Relaxed structures from a DFT study of NF3 adsorbed on TiN(111), with a full layer of O in the places of the next N, and H on one O in three

They can include metastable forms and reference structures, such as a clean host or a free molecule. Learned potentials proposed many of the starting structures, and made any amorphous part.

A slab (F3H4N37O24Ti48), relaxed in r2SCAN+rVV10 with the first 48 atoms held:
116
Lattice="10.3475 0 0 -5.1737 8.9612 0 0 0 27" pbc="T T F"
O 1.725 0 5
O 6.898 0 5
O -0.862 1.494 5
O 4.311 1.494 5
O 1.725 2.987 5
O 6.898 2.987 5
O -0.862 4.481 5
O 4.311 4.481 5
O -3.449 5.974 5
O 1.725 5.974 5
O -0.862 7.468 5
O 4.311 7.468 5
Ti 3.449 0 5.95
Ti 8.623 0 5.95
Ti 0.862 1.494 5.95
Ti 6.036 1.494 5.95
Ti -1.725 2.987 5.95
Ti 3.449 2.987 5.95
Ti 0.862 4.481 5.95
Ti 6.036 4.481 5.95
Ti -1.725 5.974 5.95
Ti 3.449 5.974 5.95
Ti -4.311 7.468 5.95
Ti 0.862 7.468 5.95
N 0 0 7.17
N 5.174 0 7.17
N 2.587 1.494 7.17
N 7.761 1.494 7.17
N 0 2.987 7.17
N 5.174 2.987 7.17
N -2.587 4.481 7.17
N 2.587 4.481 7.17
N 0 5.974 7.17
N 5.174 5.974 7.17
N -2.587 7.468 7.17
N 2.587 7.468 7.17
Ti 1.725 0 8.389
Ti 6.898 0 8.389
Ti -0.862 1.494 8.389
Ti 4.311 1.494 8.389
Ti 1.725 2.987 8.389
Ti 6.898 2.987 8.389
Ti -0.862 4.481 8.389
Ti 4.311 4.481 8.389
Ti -3.449 5.974 8.389
Ti 1.725 5.974 8.389
Ti -0.862 7.468 8.389
Ti 4.311 7.468 8.389
N 0.861 1.498 9.616
N 6.034 1.497 9.616
N -1.72 2.988 9.616
N 3.453 2.987 9.616
N 0.86 4.477 9.614
N 6.034 4.477 9.613
N -1.726 5.978 9.616
N 3.447 5.978 9.616
N -4.307 7.468 9.616
N 0.866 7.468 9.616
N -1.727 8.958 9.614
N 3.447 8.958 9.613
Ti 0 0 10.837
Ti 2.586 1.493 10.839
Ti 7.76 1.493 10.838
Ti 2.587 4.479 10.838
Ti 7.761 4.479 10.838
Ti -0.001 5.974 10.839
Ti 5.173 5.973 10.836
Ti -0.001 8.96 10.839
Ti 0.001 2.989 10.857
Ti 5.175 2.989 10.857
Ti -2.586 7.47 10.857
Ti 2.588 7.47 10.856
N -0.857 1.502 12.069
N 4.316 1.502 12.07
N 1.712 2.987 12.071
N 6.886 2.987 12.07
N -0.856 4.47 12.07
N 4.318 4.469 12.069
N -3.444 5.982 12.067
N 1.728 5.983 12.068
N -0.875 7.468 12.071
N 4.299 7.469 12.066
N 1.731 8.95 12.07
N -3.442 8.951 12.069
Ti 3.489 5.905 13.245
Ti 5.956 7.47 13.246
Ti 3.49 0.071 13.261
Ti 8.664 0.071 13.257
Ti 0.902 1.423 13.251
Ti 6.077 1.424 13.25
Ti 3.368 2.989 13.252
Ti 8.542 2.988 13.251
Ti 0.904 4.552 13.258
Ti 6.077 4.551 13.256
Ti -1.684 5.905 13.251
Ti 0.781 7.468 13.254
O 2.585 1.491 14.272
O 7.76 1.49 14.272
O 2.586 4.48 14.273
O 7.758 4.479 14.272
O -0.001 5.97 14.272
O 5.172 5.973 14.269
O -0.002 8.959 14.273
O 5.17 8.955 14.274
O -0.002 2.985 14.385
O 5.173 2.985 14.385
O -2.592 7.463 14.383
O 2.588 7.463 14.378
H -0.003 2.982 15.347
H 5.172 2.979 15.347
H -2.614 7.444 15.346
H 2.63 7.449 15.34
N 4.503 6.865 16.936
F 5.812 7.301 16.915
F 4.653 5.522 17.193
F 4.077 7.34 18.169

A slab (F3H4N37O24Ti48), relaxed in r2SCAN+rVV10 with the first 48 atoms held:
116
Lattice="10.3475 0 0 -5.1737 8.9612 0 0 0 27" pbc="T T F"
O 1.725 0 5
O 6.898 0 5
O -0.862 1.494 5
O 4.311 1.494 5
O 1.725 2.987 5
O 6.898 2.987 5
O -0.862 4.481 5
O 4.311 4.481 5
O -3.449 5.974 5
O 1.725 5.974 5
O -0.862 7.468 5
O 4.311 7.468 5
Ti 3.449 0 5.95
Ti 8.623 0 5.95
Ti 0.862 1.494 5.95
Ti 6.036 1.494 5.95
Ti -1.725 2.987 5.95
Ti 3.449 2.987 5.95
Ti 0.862 4.481 5.95
Ti 6.036 4.481 5.95
Ti -1.725 5.974 5.95
Ti 3.449 5.974 5.95
Ti -4.311 7.468 5.95
Ti 0.862 7.468 5.95
N 0 0 7.17
N 5.174 0 7.17
N 2.587 1.494 7.17
N 7.761 1.494 7.17
N 0 2.987 7.17
N 5.174 2.987 7.17
N -2.587 4.481 7.17
N 2.587 4.481 7.17
N 0 5.974 7.17
N 5.174 5.974 7.17
N -2.587 7.468 7.17
N 2.587 7.468 7.17
Ti 1.725 0 8.389
Ti 6.898 0 8.389
Ti -0.862 1.494 8.389
Ti 4.311 1.494 8.389
Ti 1.725 2.987 8.389
Ti 6.898 2.987 8.389
Ti -0.862 4.481 8.389
Ti 4.311 4.481 8.389
Ti -3.449 5.974 8.389
Ti 1.725 5.974 8.389
Ti -0.862 7.468 8.389
Ti 4.311 7.468 8.389
N 3.457 0.014 9.594
N 0.858 1.498 9.62
N 6.037 1.502 9.614
N -1.728 2.991 9.618
N 3.455 2.992 9.614
N 0.839 4.476 9.601
N 6.034 4.477 9.608
N -1.733 5.978 9.618
N 3.454 5.974 9.618
N -4.304 7.462 9.618
N 0.869 7.467 9.62
N 3.457 8.94 9.601
Ti 5.177 0.015 10.828
Ti 7.784 1.448 10.793
Ti 2.596 1.501 10.829
Ti 2.535 4.479 10.793
Ti -0.018 5.965 10.842
Ti -2.557 7.52 10.819
Ti 5.175 8.938 10.839
Ti -0.023 2.999 10.866
Ti 5.196 3.028 10.898
Ti 7.711 4.492 10.877
Ti 5.207 5.936 10.878
Ti 2.609 7.454 10.865
N 6.912 2.947 12.023
N 4.269 4.473 12.022
N -3.42 6.024 12.019
N -0.858 1.502 12.072
N 4.318 1.505 12.056
N 1.714 2.996 12.068
N -0.862 4.471 12.071
N 1.73 5.982 12.071
N -0.879 7.477 12.069
N 4.302 7.463 12.071
N -3.434 8.95 12.069
N 1.736 8.959 12.069
Ti 6.084 1.494 13.213
Ti 3.422 3.029 13.206
Ti 8.505 3.011 13.212
Ti -1.748 5.907 13.209
Ti 3.52 5.883 13.204
Ti 5.994 7.418 13.203
Ti 3.499 0.084 13.285
Ti 8.677 0.094 13.288
Ti 0.919 1.424 13.255
Ti 0.916 4.573 13.289
Ti 0.775 7.483 13.254
O -0.011 5.976 14.241
O -5.168 8.949 14.243
O 5.18 0.022 14.255
O 2.602 1.51 14.254
O 7.754 1.492 14.255
O 2.59 4.474 14.258
O 7.752 4.461 14.347
O -0.004 2.987 14.363
O 5.165 5.935 14.357
O -2.586 7.471 14.37
O 2.591 7.465 14.364
O 5.172 3 14.482
H 4.856 2.528 15.277
H -0.026 2.967 15.327
Ti 6.178 4.731 15.299
H -2.666 7.342 15.329
H 2.579 7.446 15.327
F 6.856 5.96 16.442
F 6.826 3.227 16.773
F 4.637 2.772 16.994
N 5.522 3.863 17.116

A slab (F3H4N37O24Ti48), relaxed in rev-vdW-DF2 with the first 48 atoms held:
116
Lattice="10.362 0 0 -5.181 8.9737 0 0 0 27.0378" pbc="T T F"
O 1.727 0 5.007
O 6.908 0 5.007
O -0.863 1.496 5.007
O 4.317 1.496 5.007
O 1.727 2.991 5.007
O 6.908 2.991 5.007
O -0.863 4.487 5.007
O 4.317 4.487 5.007
O -3.454 5.982 5.007
O 1.727 5.982 5.007
O -0.863 7.479 5.007
O 4.317 7.479 5.007
Ti 3.454 0 5.958
Ti 8.635 0 5.958
Ti 0.863 1.496 5.958
Ti 6.045 1.496 5.958
Ti -1.727 2.991 5.958
Ti 3.454 2.991 5.958
Ti 0.863 4.487 5.958
Ti 6.045 4.487 5.958
Ti -1.727 5.982 5.958
Ti 3.454 5.982 5.958
Ti -4.317 7.479 5.958
Ti 0.863 7.479 5.958
N 0 0 7.18
N 5.181 0 7.18
N 2.591 1.496 7.18
N 7.772 1.496 7.18
N 0 2.991 7.18
N 5.181 2.991 7.18
N -2.591 4.487 7.18
N 2.591 4.487 7.18
N 0 5.982 7.18
N 5.181 5.982 7.18
N -2.591 7.479 7.18
N 2.591 7.479 7.18
Ti 1.727 0 8.401
Ti 6.908 0 8.401
Ti -0.863 1.496 8.401
Ti 4.317 1.496 8.401
Ti 1.727 2.991 8.401
Ti 6.908 2.991 8.401
Ti -0.863 4.487 8.401
Ti 4.317 4.487 8.401
Ti -3.454 5.982 8.401
Ti 1.727 5.982 8.401
Ti -0.863 7.479 8.401
Ti 4.317 7.479 8.401
N 0.862 1.5 9.629
N 6.043 1.5 9.629
N -1.722 2.992 9.629
N 3.458 2.992 9.629
N 0.861 4.483 9.627
N 6.043 4.483 9.627
N -1.728 5.987 9.629
N 3.452 5.987 9.629
N -4.313 7.479 9.629
N 0.868 7.479 9.629
N -1.729 8.971 9.627
N 3.452 8.97 9.627
Ti 0 0 10.852
Ti 5.181 0 10.854
Ti 2.59 1.496 10.853
Ti 7.771 1.496 10.853
Ti 0.001 2.993 10.872
Ti 5.182 2.993 10.871
Ti -2.59 4.486 10.852
Ti 2.59 4.487 10.852
Ti -0.001 5.982 10.854
Ti 5.181 5.983 10.851
Ti -2.589 7.48 10.871
Ti 2.591 7.48 10.872
N -0.859 1.504 12.083
N 4.323 1.504 12.084
N 1.714 2.992 12.085
N 6.896 2.99 12.083
N -0.857 4.476 12.085
N 4.323 4.476 12.081
N -3.448 5.992 12.081
N 1.731 5.991 12.083
N -0.876 7.478 12.085
N 4.305 7.479 12.083
N -3.447 8.963 12.084
N 1.733 8.963 12.085
Ti 3.495 0.071 13.275
Ti 8.676 0.071 13.275
Ti 0.903 1.426 13.268
Ti 6.085 1.426 13.27
Ti 3.374 2.991 13.268
Ti 8.554 2.993 13.268
Ti 0.905 4.558 13.275
Ti 6.085 4.556 13.266
Ti -1.687 5.913 13.269
Ti 3.494 5.913 13.264
Ti 0.783 7.478 13.269
Ti 5.965 7.479 13.265
O 2.589 1.493 14.298
O 7.77 1.493 14.298
O 2.591 4.485 14.299
O 7.766 4.485 14.298
O -0.002 5.979 14.298
O 5.18 5.979 14.293
O -0.002 8.971 14.298
O 5.18 8.97 14.298
O -0.002 2.989 14.409
O 5.181 2.992 14.405
O -2.594 7.474 14.409
O 2.591 7.474 14.409
H -0.005 2.983 15.382
H 5.187 3.022 15.378
H -2.604 7.465 15.381
H 2.592 7.464 15.382
N 5.331 5.003 17.069
F 6.383 5.918 17.148
F 4.217 5.828 17.22
F 5.4 4.39 18.334

A slab (F3H4N37O24Ti48), relaxed in vdW-DF2 with the first 48 atoms held:
116
Lattice="10.6041 0 0 -5.3021 9.1834 0 0 0 27.6696" pbc="T T F"
O 1.768 0 5.124
O 7.069 0 5.124
O -0.883 1.531 5.124
O 4.418 1.531 5.124
O 1.768 3.061 5.124
O 7.069 3.061 5.124
O -0.883 4.592 5.124
O 4.418 4.592 5.124
O -3.535 6.122 5.124
O 1.768 6.122 5.124
O -0.883 7.653 5.124
O 4.418 7.653 5.124
Ti 3.534 0 6.098
Ti 8.837 0 6.098
Ti 0.883 1.531 6.098
Ti 6.186 1.531 6.098
Ti -1.768 3.061 6.098
Ti 3.534 3.061 6.098
Ti 0.883 4.592 6.098
Ti 6.186 4.592 6.098
Ti -1.768 6.122 6.098
Ti 3.534 6.122 6.098
Ti -4.418 7.653 6.098
Ti 0.883 7.653 6.098
N 0 0 7.348
N 5.302 0 7.348
N 2.651 1.531 7.348
N 7.953 1.531 7.348
N 0 3.061 7.348
N 5.302 3.061 7.348
N -2.651 4.592 7.348
N 2.651 4.592 7.348
N 0 6.122 7.348
N 5.302 6.122 7.348
N -2.651 7.653 7.348
N 2.651 7.653 7.348
Ti 1.768 0 8.597
Ti 7.069 0 8.597
Ti -0.883 1.531 8.597
Ti 4.418 1.531 8.597
Ti 1.768 3.061 8.597
Ti 7.069 3.061 8.597
Ti -0.883 4.592 8.597
Ti 4.418 4.592 8.597
Ti -3.535 6.122 8.597
Ti 1.768 6.122 8.597
Ti -0.883 7.653 8.597
Ti 4.418 7.653 8.597
N 0.882 1.536 9.852
N 6.184 1.535 9.853
N -1.762 3.062 9.852
N 3.54 3.062 9.852
N 0.881 4.588 9.851
N 6.183 4.587 9.85
N -1.769 6.127 9.852
N 3.532 6.127 9.852
N -4.413 7.654 9.852
N 0.888 7.654 9.853
N -1.769 9.18 9.851
N 3.532 9.18 9.851
Ti 0 -0.001 11.097
Ti 2.65 1.53 11.099
Ti 7.952 1.53 11.099
Ti 0.002 3.064 11.132
Ti 5.304 3.064 11.131
Ti -2.651 4.59 11.097
Ti 2.651 4.59 11.097
Ti -0.001 6.122 11.099
Ti 5.301 6.122 11.094
Ti -2.649 7.656 11.131
Ti 2.652 7.656 11.131
Ti 0 9.182 11.099
N -0.879 1.538 12.365
N 4.422 1.537 12.366
N 1.757 3.062 12.367
N 7.059 3.061 12.365
N -0.878 4.582 12.367
N 4.423 4.582 12.363
N -3.53 6.129 12.362
N 1.771 6.129 12.364
N -0.894 7.654 12.368
N 4.407 7.654 12.363
N -3.528 9.175 12.365
N 1.773 9.174 12.367
Ti 3.583 0.082 13.591
Ti 8.884 0.083 13.589
Ti 0.931 1.45 13.58
Ti 6.233 1.452 13.58
Ti 3.442 3.062 13.581
Ti 8.744 3.064 13.581
Ti 0.933 4.674 13.589
Ti 6.234 4.673 13.581
Ti -1.72 6.043 13.582
Ti 3.581 6.044 13.574
Ti 0.792 7.655 13.583
Ti 6.095 7.656 13.573
O 2.65 1.529 14.607
O 7.952 1.529 14.607
O 2.653 4.591 14.608
O 7.948 4.592 14.609
O -0.001 6.119 14.607
O 5.302 6.121 14.599
O -0.001 9.182 14.608
O 5.301 9.179 14.606
O -0.001 3.059 14.724
O 5.302 3.062 14.723
O -2.655 7.649 14.721
O 2.653 7.649 14.723
H -0.003 3.053 15.694
H 5.303 3.056 15.694
H -2.681 7.63 15.691
H 2.666 7.632 15.694
N 5.456 5.701 17.423
F 6.47 6.722 17.441
F 4.26 6.487 17.492
F 5.542 5.204 18.772

A slab (F3H4N37O24Ti48), relaxed in rev-vdW-DF2 with the first 48 atoms held:
116
Lattice="10.362 0 0 -5.181 8.9737 0 0 0 27.0378" pbc="T T F"
O 1.727 0 5.007
O 6.908 0 5.007
O -0.863 1.496 5.007
O 4.317 1.496 5.007
O 1.727 2.991 5.007
O 6.908 2.991 5.007
O -0.863 4.487 5.007
O 4.317 4.487 5.007
O -3.454 5.982 5.007
O 1.727 5.982 5.007
O -0.863 7.479 5.007
O 4.317 7.479 5.007
Ti 3.454 0 5.958
Ti 8.635 0 5.958
Ti 0.863 1.496 5.958
Ti 6.045 1.496 5.958
Ti -1.727 2.991 5.958
Ti 3.454 2.991 5.958
Ti 0.863 4.487 5.958
Ti 6.045 4.487 5.958
Ti -1.727 5.982 5.958
Ti 3.454 5.982 5.958
Ti -4.317 7.479 5.958
Ti 0.863 7.479 5.958
N 0 0 7.18
N 5.181 0 7.18
N 2.591 1.496 7.18
N 7.772 1.496 7.18
N 0 2.991 7.18
N 5.181 2.991 7.18
N -2.591 4.487 7.18
N 2.591 4.487 7.18
N 0 5.982 7.18
N 5.181 5.982 7.18
N -2.591 7.479 7.18
N 2.591 7.479 7.18
Ti 1.727 0 8.401
Ti 6.908 0 8.401
Ti -0.863 1.496 8.401
Ti 4.317 1.496 8.401
Ti 1.727 2.991 8.401
Ti 6.908 2.991 8.401
Ti -0.863 4.487 8.401
Ti 4.317 4.487 8.401
Ti -3.454 5.982 8.401
Ti 1.727 5.982 8.401
Ti -0.863 7.479 8.401
Ti 4.317 7.479 8.401
N 3.462 0.014 9.607
N 0.859 1.5 9.632
N 6.046 1.504 9.627
N -1.73 2.995 9.631
N 3.459 2.996 9.627
N 0.841 4.483 9.614
N 6.042 4.483 9.621
N -1.734 5.986 9.631
N 3.459 5.983 9.631
N -4.311 7.473 9.63
N 0.87 7.478 9.632
N 3.461 8.953 9.614
Ti 5.184 0.013 10.843
Ti 2.598 1.502 10.845
Ti 7.794 1.453 10.809
Ti 2.542 4.486 10.809
Ti -2.563 7.527 10.833
Ti -0.02 3.002 10.879
Ti 5.202 3.029 10.908
Ti 7.726 4.497 10.886
Ti 5.212 5.948 10.887
Ti -0.015 5.975 10.856
Ti 2.61 7.466 10.878
Ti 5.181 8.954 10.853
N 6.919 2.955 12.041
N 4.281 4.479 12.039
N -3.428 6.027 12.034
N -0.86 1.505 12.085
N 4.324 1.507 12.069
N 1.717 3 12.082
N -0.864 4.477 12.085
N 1.734 5.99 12.085
N -0.881 7.486 12.083
N 4.309 7.473 12.085
N -3.44 8.961 12.083
N 1.738 8.972 12.083
Ti 6.092 1.494 13.23
Ti 3.425 3.032 13.223
Ti 8.519 3.011 13.229
Ti -1.75 5.918 13.223
Ti 3.52 5.89 13.222
Ti 6.004 7.431 13.217
Ti 3.503 0.082 13.3
Ti 8.688 0.09 13.302
Ti 0.919 1.426 13.273
Ti 0.914 4.577 13.302
Ti 0.777 7.493 13.271
O 5.186 0.021 14.28
O 2.605 1.51 14.279
O 7.765 1.495 14.278
O 2.594 4.481 14.282
O -0.012 5.984 14.267
O 5.187 8.961 14.269
O -0.004 2.991 14.39
O 7.759 4.47 14.366
O 5.177 5.939 14.377
O -2.59 7.481 14.391
O 2.595 7.476 14.391
O 5.175 3 14.511
H 4.852 2.519 15.312
Ti 6.191 4.739 15.337
H -0.024 2.973 15.365
H -2.676 7.346 15.361
H 2.582 7.463 15.365
F 6.866 5.984 16.486
F 6.866 3.208 16.827
F 4.648 2.753 17.046
N 5.548 3.853 17.169

A slab (F3H4N37O24Ti48), relaxed in vdW-DF2 with the first 48 atoms held:
116
Lattice="10.6041 0 0 -5.3021 9.1834 0 0 0 27.6696" pbc="T T F"
O 1.768 0 5.124
O 7.069 0 5.124
O -0.883 1.531 5.124
O 4.418 1.531 5.124
O 1.768 3.061 5.124
O 7.069 3.061 5.124
O -0.883 4.592 5.124
O 4.418 4.592 5.124
O -3.535 6.122 5.124
O 1.768 6.122 5.124
O -0.883 7.653 5.124
O 4.418 7.653 5.124
Ti 3.534 0 6.098
Ti 8.837 0 6.098
Ti 0.883 1.531 6.098
Ti 6.186 1.531 6.098
Ti -1.768 3.061 6.098
Ti 3.534 3.061 6.098
Ti 0.883 4.592 6.098
Ti 6.186 4.592 6.098
Ti -1.768 6.122 6.098
Ti 3.534 6.122 6.098
Ti -4.418 7.653 6.098
Ti 0.883 7.653 6.098
N 0 0 7.348
N 5.302 0 7.348
N 2.651 1.531 7.348
N 7.953 1.531 7.348
N 0 3.061 7.348
N 5.302 3.061 7.348
N -2.651 4.592 7.348
N 2.651 4.592 7.348
N 0 6.122 7.348
N 5.302 6.122 7.348
N -2.651 7.653 7.348
N 2.651 7.653 7.348
Ti 1.768 0 8.597
Ti 7.069 0 8.597
Ti -0.883 1.531 8.597
Ti 4.418 1.531 8.597
Ti 1.768 3.061 8.597
Ti 7.069 3.061 8.597
Ti -0.883 4.592 8.597
Ti 4.418 4.592 8.597
Ti -3.535 6.122 8.597
Ti 1.768 6.122 8.597
Ti -0.883 7.653 8.597
Ti 4.418 7.653 8.597
N 3.543 0.015 9.829
N 6.189 1.539 9.85
N 3.539 3.067 9.85
N 0.858 4.586 9.838
N 6.182 4.586 9.844
N 3.542 9.16 9.838
N 0.878 1.535 9.859
N 8.834 3.064 9.855
N -1.775 6.126 9.854
N 3.538 6.121 9.855
N -4.411 7.647 9.854
N 0.89 7.651 9.859
Ti 5.308 0.018 11.086
Ti 2.66 1.543 11.088
Ti 7.977 1.477 11.054
Ti -0.031 3.074 11.142
Ti 2.591 4.587 11.053
Ti 7.892 4.605 11.149
Ti -0.027 6.11 11.1
Ti 5.344 6.075 11.15
Ti 2.678 7.632 11.141
Ti -2.615 7.716 11.089
Ti 5.304 9.151 11.098
Ti 5.329 3.111 11.181
N 4.425 1.542 12.35
N 7.09 3.012 12.311
N 4.365 4.585 12.309
N -3.499 6.185 12.304
N -0.882 1.536 12.37
N 1.757 3.071 12.364
N -0.886 4.582 12.369
N 1.772 6.126 12.369
N 4.411 7.646 12.369
N -0.897 7.665 12.364
N -3.52 9.176 12.364
N 1.779 9.182 12.364
Ti 6.235 1.537 13.54
Ti 3.51 3.107 13.532
Ti 8.699 3.103 13.543
Ti -1.8 6.042 13.534
Ti 3.629 6.022 13.533
Ti 6.136 7.592 13.526
Ti 3.593 0.098 13.622
Ti 8.897 0.118 13.635
Ti 0.948 1.453 13.582
Ti 0.953 4.702 13.635
Ti 0.785 7.672 13.58
O 5.307 0.021 14.588
O 2.666 1.545 14.586
O 7.945 1.53 14.591
O 2.654 4.585 14.594
O -0.013 6.124 14.573
O 5.307 9.169 14.575
O -0.004 3.066 14.702
O 7.92 4.575 14.694
O 5.304 6.06 14.707
O -2.645 7.665 14.703
O 2.659 7.653 14.702
O 5.297 3.071 14.839
H 4.984 2.603 15.642
H -0.028 3.042 15.673
Ti 6.343 4.869 15.711
H -2.712 7.563 15.673
H 2.644 7.632 15.673
F 7.034 6.146 16.85
F 6.955 3.331 17.209
F 4.639 2.943 17.433
N 5.586 4.037 17.579
